Relaxed point defects in Sm2Pt2O7 (Fd-3m)

Each is one defect in a periodic cell, named by the atoms that it adds and removes. Nearby atoms may have rearranged, and its site needn't be the most stable one. Unless it was free, the lattice is the bulk crystal's, which may come from another functional.

One O vacancy (O55Pt16Sm16, charge +1, atomic moments summing to 0.4 μB), relaxed in r2SCAN:
87
Lattice="0 10.3303 0 -10.3303 0 0 0 0 10.3303" pbc="T T T"
Pt -5.171 0.001 0.001
Pt -2.579 2.581 0.001
Sm -5.163 5.167 0.002
Pt 0.001 5.16 0.001
Sm -2.586 7.745 0.003
Pt -7.75 7.752 0.001
O -1.282 3.863 0.899
O -6.468 9.049 0.899
O -6.095 1.291 1.291
O -1.649 1.291 1.291
O -3.874 3.478 1.291
O -9.04 4.236 1.292
O -6.852 6.456 1.291
O -3.874 6.457 1.291
O -0.892 6.456 1.291
O -9.04 8.682 1.291
O -3.875 9.438 1.291
O -6.467 3.864 1.688
O -1.281 9.049 1.687
Pt -2.579 0.001 2.581
Pt -5.169 2.581 2.581
Sm -0.02 2.602 2.603
Pt -7.75 5.161 2.581
Sm -2.586 5.168 2.58
Sm -5.163 7.745 2.58
Pt 0.001 7.752 2.581
Sm -7.728 10.311 2.603
O -3.875 1.291 3.474
O -9.04 6.456 3.474
O -1.268 3.849 3.85
O -6.482 9.063 3.85
O -1.281 0.894 3.863
O -6.467 1.684 3.864
O -8.647 3.864 3.864
O -4.27 3.871 3.871
O -6.459 6.061 3.871
O -1.289 6.848 3.871
O -9.436 9.049 3.863
O -3.483 9.042 3.871
O -9.04 1.291 4.232
O -3.875 6.456 4.267
Sm -5.163 0.002 5.168
Pt 0.001 0.001 5.16
Pt -7.75 2.581 5.161
Sm -2.586 2.58 5.168
Sm -10.329 5.168 5.168
Pt -5.168 5.163 5.163
Sm -7.751 7.745 5.168
Pt -2.582 7.749 5.164
O -6.46 3.87 6.065
O -1.289 9.042 6.064
O -6.852 1.29 6.456
O -3.874 1.291 6.456
O -0.892 1.291 6.456
O -9.04 3.479 6.456
O -3.875 4.271 6.457
O -9.039 6.457 6.456
O -6.06 6.456 6.457
O -1.686 6.456 6.456
O -3.875 8.645 6.456
O -9.04 9.438 6.456
O -1.289 3.872 6.852
O -6.459 9.042 6.852
Sm -2.586 0.002 7.744
Sm -5.163 2.58 7.745
Sm -7.751 5.168 7.745
Pt -2.582 5.164 7.749
Sm -10.329 7.744 7.744
Pt -5.167 7.748 7.749
Pt -7.75 0.001 7.752
Pt 0.001 2.581 7.752
O -3.875 6.455 8.642
O -9.04 1.29 8.676
O -6.468 0.894 9.049
O -1.282 1.683 9.049
O -9.436 3.863 9.049
O -3.483 3.871 9.042
O -1.289 6.06 9.041
O -6.46 6.847 9.042
O -8.648 9.049 9.049
O -4.27 9.042 9.041
O -6.483 3.848 9.065
O -1.268 9.062 9.063
O -3.874 1.29 9.434
O -9.04 6.456 9.434
Sm -7.729 2.602 10.312
Sm -0.021 10.31 10.309

One Sm vacancy (O56Pt16Sm15, charge -3), loosely relaxed in r2SCAN:
87
Lattice="0 10.3303 0 -10.3303 0 0 0 0 10.3303" pbc="T T T"
Sm -2.475 7.854 0.065
O -1.321 3.908 0.881
O -6.422 9.009 0.881
O -9.015 1.313 1.313
O -6.074 1.283 1.278
O -3.894 3.496 1.304
O -9.047 4.256 1.278
O -6.834 6.436 1.303
O -0.878 6.424 1.321
O -3.864 6.464 1.287
O -3.905 9.452 1.321
O -1.801 1.389 1.385
O -8.941 8.529 1.384
O -6.467 3.863 1.668
O -1.386 8.943 1.806
Sm -0.06 2.476 2.472
Sm -7.853 10.267 2.473
Pt -2.607 0.001 2.605
Pt -5.191 2.578 2.574
Pt -7.753 5.14 2.573
Sm -2.579 5.166 2.581
Pt -10.328 7.722 2.604
Sm -5.164 7.75 2.579
O -3.895 1.306 3.487
O -9.024 6.435 3.487
O -1.321 0.88 3.903
O -6.469 1.666 3.857
O -8.663 3.861 3.856
O -4.287 3.873 3.869
O -1.285 3.866 3.863
O -6.457 6.042 3.869
O -1.305 6.838 3.895
O -9.45 9.009 3.903
O -6.464 9.042 3.864
O -3.492 9.024 3.895
O -9.047 1.283 4.248
O -3.87 6.46 4.281
Pt -7.751 2.578 5.135
Pt -10.328 0.002 5.163
Sm -5.164 0 5.161
Sm -2.578 2.584 5.16
Sm -10.328 5.167 5.162
Pt -5.163 5.167 5.163
Sm -7.748 7.75 5.163
Pt -2.576 7.754 5.191
O -6.456 3.873 6.045
O -1.28 9.051 6.077
O -6.833 1.309 6.431
O -0.879 1.325 6.421
O -9.021 3.496 6.431
O -9.006 9.451 6.421
O -3.864 1.292 6.459
O -3.869 4.288 6.456
O -9.038 6.464 6.46
O -6.041 6.461 6.456
O -1.661 6.472 6.468
O -3.858 8.668 6.468
O -1.302 3.899 6.839
O -6.432 9.028 6.839
Pt -7.722 0.002 7.718
Pt -10.328 2.608 7.72
Sm -5.163 2.583 7.747
Sm -7.746 5.166 7.748
Pt -2.576 5.196 7.749
Pt -5.135 7.755 7.75
Sm -2.476 0.068 7.851
Sm -10.263 7.854 7.851
O -8.942 1.387 8.521
O -3.86 6.47 8.658
O -1.387 1.805 8.939
O -8.525 8.944 8.939
O -6.423 0.879 9.004
O -9.45 3.908 9.005
O -6.464 3.864 9.042
O -3.492 3.898 9.021
O -1.28 6.076 9.047
O -6.431 6.838 9.021
O -1.313 9.016 9.014
O -4.253 9.05 9.047
O -3.905 1.325 9.443
O -9.005 6.426 9.444
Pt -5.162 0.003 10.328
Sm -7.856 2.473 10.266
Pt -2.606 2.608 10.328
Pt -10.327 5.168 10.329
Sm -5.164 5.167 10.327
Pt -7.721 7.725 10.327

One Sm vacancy (O56Pt16Sm15, charge -2, atomic moments summing to 0.9 μB), loosely relaxed in r2SCAN:
87
Lattice="0 10.3303 0 -10.3303 0 0 0 0 10.3303" pbc="T T T"
Sm -2.484 7.845 0.045
O -1.318 3.905 0.879
O -6.425 9.011 0.879
O -9.038 1.292 1.288
O -6.074 1.283 1.278
O -3.892 3.486 1.298
O -9.046 4.256 1.279
O -6.844 6.438 1.298
O -0.876 6.428 1.317
O -3.864 6.466 1.283
O -3.902 9.453 1.317
O -1.825 1.413 1.41
O -8.918 8.505 1.411
O -6.465 3.864 1.676
O -1.406 8.924 1.831
Sm -0.047 2.49 2.486
Sm -7.84 10.283 2.485
Pt -2.603 0.002 2.6
Pt -5.189 2.576 2.573
Pt -7.752 5.139 2.575
Sm -2.582 5.164 2.58
Sm -5.166 7.748 2.58
Pt 0.001 7.728 2.602
O -3.89 1.299 3.474
O -9.03 6.44 3.473
O -1.318 0.878 3.901
O -6.466 1.669 3.861
O -8.661 3.864 3.861
O -4.287 3.871 3.868
O -1.288 3.868 3.867
O -6.459 6.044 3.868
O -1.3 6.849 3.889
O -9.451 9.012 3.902
O -6.46 9.043 3.867
O -3.48 9.03 3.889
O -9.046 1.283 4.247
O -3.869 6.461 4.278
Pt -7.752 2.577 5.136
Pt -10.328 0.002 5.163
Sm -5.163 0.002 5.162
Sm -2.582 2.583 5.163
Sm -10.328 5.166 5.162
Pt -5.162 5.167 5.163
Sm -7.745 7.75 5.161
Pt -2.576 7.753 5.192
O -6.458 3.872 6.045
O -1.28 9.05 6.076
O -6.845 1.303 6.436
O -0.876 1.321 6.424
O -9.027 3.485 6.436
O -9.009 9.453 6.423
O -3.864 1.288 6.461
O -3.868 4.288 6.457
O -9.04 6.466 6.459
O -6.043 6.462 6.456
O -1.664 6.469 6.464
O -3.861 8.666 6.464
O -1.296 3.893 6.852
O -6.436 9.033 6.852
Pt -7.725 0.002 7.723
Pt -10.327 2.605 7.723
Sm -5.162 2.585 7.746
Sm -7.745 5.168 7.746
Pt -2.575 5.194 7.749
Pt -5.135 7.754 7.749
Sm -2.483 0.047 7.843
Sm -10.283 7.847 7.843
O -8.921 1.408 8.495
O -3.862 6.468 8.65
O -1.409 1.831 8.915
O -8.5 8.92 8.915
O -6.425 0.878 9.008
O -9.451 3.904 9.008
O -6.462 3.867 9.041
O -3.481 3.894 9.027
O -1.281 6.076 9.046
O -6.435 6.849 9.027
O -4.254 9.049 9.046
O -1.288 9.042 9.041
O -3.902 1.32 9.444
O -9.01 6.428 9.444
Pt -5.163 0.001 10.328
Sm -7.842 2.488 10.279
Pt -2.603 2.604 10.328
Pt -10.329 5.166 10.328
Sm -5.163 5.166 10.327
Pt -7.726 7.726 10.329

One Pt vacancy (O56Pt15Sm16, charge -4), loosely relaxed in r2SCAN:
87
Lattice="0 10.3303 0 -10.3303 0 0 0 0 10.3303" pbc="T T T"
Pt -2.582 2.578 0
Pt 0.001 5.164 -0.001
Pt -7.749 7.747 -0.001
Sm -2.592 7.737 0.006
Pt -5.164 10.328 0
O -1.3 3.875 0.896
O -6.453 9.028 0.897
O -3.901 3.459 1.24
O -6.87 6.428 1.241
O -9.043 1.285 1.285
O -6.123 1.269 1.271
O -1.676 1.282 1.283
O -9.059 4.205 1.271
O -3.881 6.448 1.27
O -0.893 6.452 1.299
O -9.046 8.651 1.283
O -3.876 9.435 1.299
O -6.446 3.882 1.689
O -1.284 9.045 1.681
Pt -2.582 -0.001 2.58
Pt -5.141 2.56 2.56
Sm -0.006 2.589 2.592
Pt -7.77 5.187 2.56
Pt -0.001 7.748 2.581
Sm -7.737 10.321 2.592
Sm -2.705 5.162 2.706
Sm -5.166 7.62 2.709
O -3.901 1.24 3.455
O -9.089 6.427 3.454
O -4.175 3.777 3.776
O -6.554 6.154 3.778
O -1.3 0.89 3.876
O -6.445 1.683 3.884
O -8.644 3.882 3.884
O -1.271 3.877 3.88
O -1.241 6.868 3.901
O -9.438 9.028 3.876
O -6.45 9.056 3.881
O -3.459 9.087 3.9
O -9.058 1.27 4.206
O -3.776 6.55 4.174
Pt -2.56 7.767 5.141
Pt -10.329 -0.001 5.165
Pt -7.768 2.559 5.188
Sm -2.708 2.706 5.163
Sm -0.001 5.161 5.164
Sm -7.625 7.622 5.164
Sm -5.166 10.327 5.164
O -1.271 9.057 6.122
O -6.551 3.774 6.153
O -6.87 1.239 6.428
O -3.881 1.27 6.448
O -9.087 3.458 6.428
O -9.059 6.447 6.448
O -1.686 6.443 6.445
O -3.884 8.642 6.444
O -0.894 1.298 6.452
O -9.03 9.434 6.453
O -3.778 4.172 6.553
O -6.156 6.551 6.551
O -1.24 3.9 6.875
O -6.428 9.087 6.876
Sm -5.165 2.705 7.624
Sm -7.62 5.161 7.62
Pt -7.75 0 7.747
Sm -2.591 0.005 7.736
Pt -10.328 2.577 7.747
Sm -10.323 7.737 7.738
Pt -2.561 5.139 7.769
Pt -5.188 7.766 7.767
O -9.047 1.281 8.649
O -3.885 6.443 8.64
O -6.454 0.89 9.03
O -1.284 1.677 9.045
O -9.438 3.874 9.029
O -8.652 9.044 9.046
O -1.287 9.041 9.043
O -6.451 3.878 9.059
O -3.459 3.898 9.089
O -1.271 6.121 9.058
O -6.43 6.869 9.087
O -4.208 9.057 9.057
O -3.877 1.298 9.43
O -9.029 6.452 9.431
Sm -7.739 2.591 10.322
Sm -5.167 5.162 10.328
Sm 0 10.327 10.329

One Pt vacancy (O56Pt15Sm16, charge -3, atomic moments summing to 0.9 μB), loosely relaxed in r2SCAN:
87
Lattice="0 10.3303 0 -10.3303 0 0 0 0 10.3303" pbc="T T T"
Pt -5.164 -0.001 0
Pt -2.581 2.576 0.001
Pt -10.329 5.164 0
Pt -7.751 7.747 0.001
Sm -2.587 7.741 0.006
O -1.297 3.871 0.896
O -6.456 9.031 0.895
O -3.903 3.456 1.24
O -6.871 6.425 1.24
O -9.043 1.285 1.287
O -6.111 1.274 1.277
O -1.678 1.281 1.282
O -9.054 4.217 1.278
O -3.879 6.45 1.266
O -0.894 6.454 1.295
O -9.047 8.649 1.283
O -3.873 9.434 1.295
O -6.443 3.885 1.708
O -1.283 9.045 1.687
Pt -2.582 -0.001 2.578
Pt -5.14 2.566 2.566
Sm -0.008 2.585 2.589
Pt -7.761 5.187 2.567
Pt 0.001 7.746 2.578
Sm -7.742 10.32 2.589
Sm -2.685 5.163 2.684
Sm -5.166 7.642 2.684
O -3.906 1.237 3.45
O -9.091 6.422 3.45
O -4.157 3.771 3.771
O -6.557 6.171 3.772
O -1.298 0.889 3.874
O -6.445 1.702 3.885
O -8.627 3.883 3.885
O -1.269 3.877 3.879
O -1.241 6.87 3.903
O -9.439 9.029 3.874
O -6.451 9.059 3.88
O -3.457 9.087 3.903
O -9.053 1.275 4.222
O -3.773 6.554 4.155
Pt -2.571 7.756 5.141
Pt -7.761 2.567 5.189
Sm -2.688 2.687 5.164
Sm -0.001 5.162 5.164
Sm -7.641 7.64 5.164
Pt -10.329 10.329 5.165
Sm -5.165 10.327 5.164
O -1.277 9.051 6.105
O -6.557 3.771 6.173
O -6.87 1.239 6.426
O -3.879 1.267 6.448
O -9.089 3.458 6.426
O -9.062 6.449 6.448
O -1.701 6.443 6.444
O -3.885 8.627 6.444
O -0.892 1.296 6.455
O -9.031 9.435 6.455
O -3.773 4.155 6.557
O -6.173 6.556 6.557
O -1.239 3.904 6.88
O -6.424 9.089 6.881
Sm -5.164 2.684 7.645
Sm -7.644 5.165 7.644
Pt -7.75 0 7.749
Sm -2.586 0.006 7.74
Pt -10.329 2.578 7.749
Sm -10.322 7.741 7.741
Pt -2.57 5.14 7.761
Pt -5.188 7.758 7.761
O -9.048 1.281 8.643
O -3.887 6.441 8.622
O -6.456 0.89 9.033
O -1.283 1.679 9.047
O -9.438 3.872 9.033
O -8.648 9.045 9.047
O -1.287 9.04 9.041
O -6.452 3.877 9.062
O -3.456 3.901 9.089
O -1.276 6.108 9.051
O -6.427 6.872 9.09
O -4.22 9.052 9.051
O -3.873 1.295 9.431
O -9.033 6.455 9.431
Sm -7.744 2.585 10.323
Sm -5.165 5.163 10.329
Sm 0 10.327 10.329

One interstitial Sm atom (O56Pt16Sm17, charge +2, atomic moments summing to 0.9 μB), loosely relaxed in r2SCAN:
89
Lattice="0 10.3303 0 -10.3303 0 0 0 0 10.3303" pbc="T T T"
Pt -2.589 2.608 0.006
Pt -7.722 7.74 0.006
O -1.265 3.89 0.847
O -6.438 9.064 0.848
O -0.8 6.586 1.16
O -3.743 9.529 1.16
O -6.072 1.214 1.28
O -9.032 1.297 1.297
O -1.67 1.331 1.285
O -3.926 3.501 1.341
O -9.116 4.257 1.279
O -6.829 6.403 1.34
O -3.86 6.469 1.282
O -8.998 8.659 1.286
O -1.231 9.099 1.667
O -6.658 3.672 1.797
Sm -2.168 5.314 2.429
Sm -5.014 8.162 2.43
Pt -2.526 0.034 2.566
Pt -5.207 2.413 2.621
Sm -0.01 2.535 2.603
Pt -7.916 5.122 2.621
Sm -5.179 5.151 2.601
Pt -10.296 7.803 2.567
Sm -7.794 10.319 2.602
O -3.869 1.218 3.481
O -9.112 6.46 3.48
O -1.319 3.9 3.846
O -6.429 9.01 3.846
O -1.294 0.9 3.897
O -6.5 1.579 3.917
O -8.75 3.83 3.917
O -1.265 6.897 3.856
O -9.429 9.035 3.898
O -3.432 9.065 3.857
O -4.38 3.672 4.076
O -6.658 5.95 4.076
O -9.052 1.277 4.29
O -3.929 6.402 4.255
Pt -2.591 7.739 5.14
Pt -7.774 2.556 5.194
Sm -2.568 2.576 5.174
Sm -0.012 5.142 5.213
Sm -7.754 7.761 5.174
Sm -5.188 10.318 5.213
Pt -0.007 10.323 5.175
Pt -5.204 5.125 5.337
O -1.307 9.022 6.041
O -6.496 3.833 6.167
O -3.88 1.295 6.447
O -9.034 6.45 6.447
O -1.671 6.459 6.415
O -3.87 8.659 6.416
O -6.867 1.275 6.473
O -0.892 1.285 6.462
O -9.054 3.462 6.472
O -3.862 4.254 6.534
O -6.075 6.468 6.534
O -9.045 9.438 6.462
O -1.292 3.85 6.85
O -6.48 9.037 6.85
Sm -2.559 0.024 7.719
Pt -2.525 5.178 7.714
Sm -10.305 7.771 7.719
Pt -5.151 7.805 7.714
Sm -5.183 2.533 7.759
Pt -0.008 2.571 7.756
Sm -7.796 5.146 7.758
Pt -7.759 10.322 7.756
O -3.744 6.586 8.545
O -9.046 1.283 8.638
O -6.48 0.899 9.04
O -9.43 3.849 9.04
O -3.432 3.892 9.015
O -1.232 6.087 8.978
O -6.438 6.898 9.014
O -4.243 9.097 8.978
O -1.255 9.075 9.004
O -1.307 1.702 9.055
O -6.428 3.901 9.066
O -8.628 9.022 9.055
O -3.869 1.33 9.419
O -8.999 6.46 9.419
Sm -5.013 5.318 9.917
Sm -10.303 0.027 10.306
Pt -5.151 0.032 10.271
Sm -7.756 2.573 10.313
Pt -10.297 5.178 10.271
Sm -2.512 7.817 10.258

One interstitial Pt atom (O56Pt17Sm16, charge +2), loosely relaxed in r2SCAN:
89
Lattice="0 10.3303 0 -10.3303 0 0 0 0 10.3303" pbc="T T T"
Sm -0.009 0.029 0.001
Pt -2.597 2.618 0.014
O -1.317 3.924 0.899
O -6.428 8.986 0.868
O -6.907 6.376 1.165
O -0.81 6.588 1.212
O -6.08 1.179 1.321
O -9.049 1.296 1.299
O -1.7 1.314 1.299
O -9.148 4.292 1.336
O -3.846 6.4 1.265
O -9.019 8.669 1.266
O -3.837 9.431 1.254
O -3.916 3.322 1.433
O -1.257 9.067 1.697
O -6.718 3.568 1.831
Pt -4.859 4.897 2.257
Pt -7.808 5.13 2.547
Sm -5.13 7.858 2.547
Sm -0.017 2.556 2.601
Sm -2.197 5.388 2.605
Pt -10.261 7.809 2.586
Sm -7.78 10.307 2.575
Pt -2.57 10.317 2.581
Pt -5.247 2.364 2.68
O -3.9 1.17 3.507
O -8.926 6.539 3.456
O -6.168 5.856 3.578
O -3.45 8.983 3.843
O -1.322 0.897 3.897
O -6.531 1.565 3.942
O -8.677 3.898 3.907
O -1.284 3.89 3.9
O -6.447 9.008 3.864
O -9.43 9.088 3.89
O -1.144 6.921 3.962
O -4.408 3.562 4.15
O -9.067 1.315 4.281
O -3.75 6.371 4.317
Pt -0.015 0.027 5.183
Pt -7.768 2.581 5.184
Sm -2.558 2.573 5.198
Sm -10.302 5.147 5.222
Pt -5.132 5.129 5.219
Pt -2.546 7.752 5.189
Sm -7.799 7.853 5.214
Sm -5.161 10.307 5.2
O -6.493 3.9 6.092
O -1.292 9.074 6.086
O -6.04 6.542 6.337
O -3.85 8.668 6.431
O -6.865 1.317 6.484
O -3.884 1.296 6.469
O -0.899 1.294 6.49
O -9.055 3.474 6.47
O -9.038 6.491 6.453
O -1.658 6.469 6.473
O -9.04 9.474 6.456
O -3.923 4.297 6.568
O -6.478 9.09 6.844
O -1.308 3.881 6.872
Sm -7.807 5.148 7.716
Pt -5.171 7.813 7.673
Pt -7.768 0.029 7.763
Sm -2.588 0.027 7.755
Sm -5.185 2.56 7.765
Pt -0.021 2.596 7.768
Pt -2.562 5.193 7.755
Sm -0.005 7.782 7.75
O -9.072 1.298 8.648
O -3.791 6.596 8.552
O -6.553 6.931 8.884
O -6.482 3.896 9.036
O -1.27 6.09 9.018
O -8.673 9.076 9.037
O -4.283 9.068 9.004
O -1.304 9.062 9.05
O -6.482 0.899 9.071
O -1.322 1.733 9.064
O -9.453 3.882 9.052
O -3.488 3.932 9.078
O -3.887 1.319 9.449
O -9.058 6.472 9.403
Sm -5.195 5.411 9.933
Sm -7.778 2.575 10.309
Pt -0.004 5.192 10.309
Pt -7.777 7.757 10.292
Sm -2.555 7.797 10.304
Pt -5.165 10.32 10.32

One interstitial Pt atom (O56Pt17Sm16, charge +3, atomic moments summing to 0.9 μB), loosely relaxed in r2SCAN:
89
Lattice="0 10.3303 0 -10.3303 0 0 0 0 10.3303" pbc="T T T"
O -1.291 3.875 0.867
O -6.455 9.039 0.866
O -6.041 1.221 1.223
O -3.804 3.468 1.223
O -9.109 4.286 1.221
O -6.866 6.526 1.225
O -9.027 1.302 1.305
O -1.674 1.293 1.285
O -3.886 6.445 1.305
O -0.905 6.455 1.286
O -9.038 8.656 1.285
O -3.874 9.425 1.286
O -1.292 9.039 1.649
O -6.462 3.869 1.793
Pt -4.972 2.389 2.386
Pt -7.939 5.359 2.386
Sm -0.056 2.551 2.543
Sm -2.523 5.197 2.542
Sm -5.133 7.807 2.544
Sm -7.78 10.274 2.543
Pt -0.028 7.777 2.562
Pt -2.553 10.302 2.562
O -3.81 1.228 3.441
O -9.099 6.523 3.44
O -1.288 0.866 3.868
O -6.453 1.759 3.867
O -8.564 3.877 3.868
Pt -6.462 3.868 3.872
O -4.362 3.869 3.873
O -1.292 3.873 3.87
O -6.459 5.976 3.874
O -1.292 6.878 3.868
O -9.464 9.041 3.868
O -6.457 9.039 3.87
O -3.452 9.038 3.868
O -9.098 1.229 4.295
O -3.814 6.517 4.292
Sm -2.522 2.548 5.196
Sm -0.057 5.199 5.195
Sm -7.782 7.808 5.195
Pt -2.553 7.776 5.176
Sm -5.131 10.272 5.193
Pt -0.029 10.301 5.178
Pt -4.974 5.357 5.349
Pt -7.944 2.385 5.358
O -6.456 3.875 5.96
O -1.292 9.039 6.1
O -3.886 1.304 6.434
O -9.025 6.446 6.434
O -6.866 1.218 6.514
O -0.906 1.291 6.454
O -9.112 3.469 6.516
O -3.802 4.288 6.514
O -6.039 6.528 6.512
O -1.674 6.456 6.452
O -3.873 8.657 6.452
O -9.04 9.423 6.454
O -1.291 3.875 6.876
O -6.454 9.039 6.876
Sm -5.129 2.548 7.799
Pt -0.032 2.571 7.774
Sm -7.783 5.2 7.799
Pt -2.552 5.176 7.773
Pt -5.151 7.777 7.772
Sm -0.006 7.753 7.752
Pt -7.76 10.298 7.774
Sm -2.577 10.325 7.751
O -9.04 1.29 8.646
O -3.875 6.454 8.646
O -6.455 0.866 9.033
O -1.292 1.641 9.035
O -9.464 3.875 9.034
O -6.458 3.872 9.038
O -3.455 3.875 9.034
O -1.292 6.098 9.035
O -6.455 6.876 9.034
O -8.689 9.039 9.035
O -4.234 9.038 9.035
O -1.294 9.037 9.038
O -3.874 1.293 9.417
O -9.038 6.456 9.418
Sm -7.788 2.543 10.269
Pt -2.551 2.573 10.294
Sm -5.128 5.201 10.27
Pt -0.03 5.177 10.295
Pt -7.758 7.779 10.294
Sm -2.578 7.752 10.319
Pt -5.151 10.301 10.296
Sm -0.005 10.326 10.319

One interstitial Pt atom (O56Pt17Sm16, charge +1, atomic moments summing to 1 μB), loosely relaxed in r2SCAN:
89
Lattice="0 10.3303 0 -10.3303 0 0 0 0 10.3303" pbc="T T T"
Pt -2.6 2.594 0.021
O -1.299 3.898 0.892
O -6.442 9.002 0.875
O -6.931 6.399 1.208
O -3.809 6.484 1.229
O -0.831 6.559 1.217
O -6.074 1.204 1.307
O -9.043 1.296 1.294
O -1.691 1.3 1.296
O -9.124 4.274 1.315
O -9.031 8.665 1.273
O -3.835 9.445 1.253
O -3.887 3.367 1.429
O -1.253 9.075 1.682
O -6.701 3.602 1.839
Pt -4.94 5.056 2.302
Sm -5.121 7.866 2.543
Sm -0.016 2.551 2.597
Pt -7.835 5.134 2.579
Sm -2.274 5.319 2.558
Pt -10.292 7.795 2.579
Sm -7.774 10.315 2.578
Pt -2.565 10.32 2.582
Pt -5.223 2.399 2.666
O -3.88 1.193 3.507
O -9.009 6.502 3.468
O -6.367 5.971 3.776
O -1.309 0.889 3.893
O -6.518 1.578 3.931
O -8.696 3.879 3.911
O -1.287 3.88 3.891
O -1.21 6.897 3.92
O -6.446 9.03 3.863
O -3.455 8.999 3.856
O -9.428 9.06 3.884
O -4.403 3.597 4.136
O -9.055 1.303 4.273
O -3.798 6.393 4.33
Pt 0.001 0.012 5.173
Pt -7.764 2.578 5.18
Sm -2.573 2.576 5.183
Pt -5.161 5.133 5.241
Sm -10.326 5.151 5.209
Pt -2.561 7.746 5.187
Sm -7.75 7.776 5.164
Sm -5.166 10.317 5.194
O -6.495 3.882 6.109
O -1.28 9.064 6.076
O -9.028 6.475 6.442
O -6.051 6.507 6.413
O -3.855 8.665 6.44
O -9.014 9.453 6.431
O -6.854 1.309 6.473
O -3.88 1.295 6.468
O -0.882 1.295 6.468
O -9.051 3.482 6.464
O -3.904 4.28 6.546
O -1.661 6.464 6.467
O -6.473 9.064 6.841
O -1.307 3.871 6.867
Pt -7.758 0.018 7.746
Sm -2.568 0.03 7.741
Sm -7.797 5.149 7.735
Sm -10.315 7.782 7.729
Pt -5.164 7.804 7.698
Sm -5.178 2.558 7.767
Pt -0.009 2.59 7.757
Pt -2.56 5.185 7.75
O -9.047 1.304 8.633
O -3.785 6.583 8.566
O -6.52 6.916 8.938
O -1.303 1.711 9.041
O -9.445 3.873 9.05
O -6.468 3.893 9.041
O -1.26 6.082 9.009
O -8.666 9.072 9.023
O -4.27 9.078 9
O -1.272 9.071 9.021
O -6.477 0.893 9.06
O -3.481 3.913 9.067
O -3.884 1.307 9.444
O -9.055 6.469 9.406
Sm -5.15 5.372 9.987
Sm -10.322 0.037 10.311
Sm -7.755 2.582 10.327
Pt 0 5.182 10.306
Pt -7.78 7.756 10.305
Sm -2.536 7.817 10.293
Pt -5.166 10.324 10.317

O in place of one Sm atom (O57Pt16Sm15, charge +1, atomic moments summing to 1.8 μB), loosely relaxed in r2SCAN:
88
Lattice="0 10.3303 0 -10.3303 0 0 0 0 10.3303" pbc="T T T"
Pt -5.175 0 -0.001
Pt -2.592 2.586 0
Pt -7.744 7.737 0
Sm -2.484 7.846 0.033
O -10.077 0.254 0.276
O -1.306 3.884 0.886
O -6.446 9.024 0.886
O -9.277 1.053 1.045
O -6.128 1.286 1.28
O -3.892 3.46 1.277
O -9.044 4.202 1.28
O -6.87 6.438 1.277
O -0.877 6.43 1.314
O -3.865 6.465 1.273
O -3.9 9.452 1.314
O -1.84 1.416 1.409
O -8.914 8.49 1.409
O -6.478 3.852 1.684
O -1.357 8.974 1.831
Pt -5.198 2.569 2.567
Sm -0.068 2.565 2.563
Pt -7.761 5.131 2.568
Sm -2.602 5.172 2.577
Sm -5.158 7.728 2.577
Pt -0.001 7.731 2.593
Sm -7.765 10.262 2.563
Pt -2.599 10.328 2.595
O -3.893 1.285 3.444
O -9.045 6.437 3.444
O -1.309 0.883 3.884
O -6.475 1.669 3.853
O -8.661 3.854 3.853
O -4.29 3.861 3.859
O -1.282 3.854 3.85
O -6.469 6.04 3.859
O -1.296 6.863 3.875
O -9.447 9.02 3.884
O -6.476 9.047 3.851
O -3.467 9.034 3.876
O -9.045 1.284 4.195
O -3.871 6.459 4.28
Pt -7.761 2.568 5.135
Pt -10.327 0.003 5.156
Sm -2.597 2.585 5.174
Pt -5.168 5.161 5.162
Sm -0.011 5.176 5.175
Sm -7.745 7.732 5.174
Pt -2.574 7.756 5.187
Sm -5.154 10.319 5.176
O -6.469 3.861 6.046
O -1.277 9.054 6.071
O -6.865 1.286 6.441
O -0.877 1.319 6.427
O -9.044 3.465 6.44
O -9.01 9.453 6.426
O -3.87 1.284 6.453
O -3.87 4.289 6.46
O -9.046 6.46 6.453
O -6.041 6.459 6.46
O -1.674 6.466 6.464
O -3.864 8.657 6.464
O -1.293 3.887 6.871
O -6.443 9.036 6.871
Pt -7.734 0 7.731
Sm -5.156 2.58 7.73
Pt 0.001 2.596 7.731
Sm -7.75 5.174 7.73
Sm -2.501 0.022 7.825
Pt -2.573 5.191 7.754
Sm -10.307 7.829 7.824
Pt -5.138 7.755 7.754
O -8.938 1.391 8.509
O -3.862 6.468 8.639
O -1.392 1.844 8.944
O -8.486 8.938 8.944
O -6.444 0.883 9.02
O -9.446 3.886 9.02
O -3.461 3.878 9.04
O -6.452 6.869 9.04
O -6.479 3.852 9.053
O -1.279 6.071 9.052
O -4.259 9.051 9.053
O -1.265 9.065 9.054
O -3.9 1.311 9.448
O -9.019 6.43 9.448
Sm -7.775 2.554 10.245
Sm -5.149 5.18 10.314
Pt 0 5.154 10.329
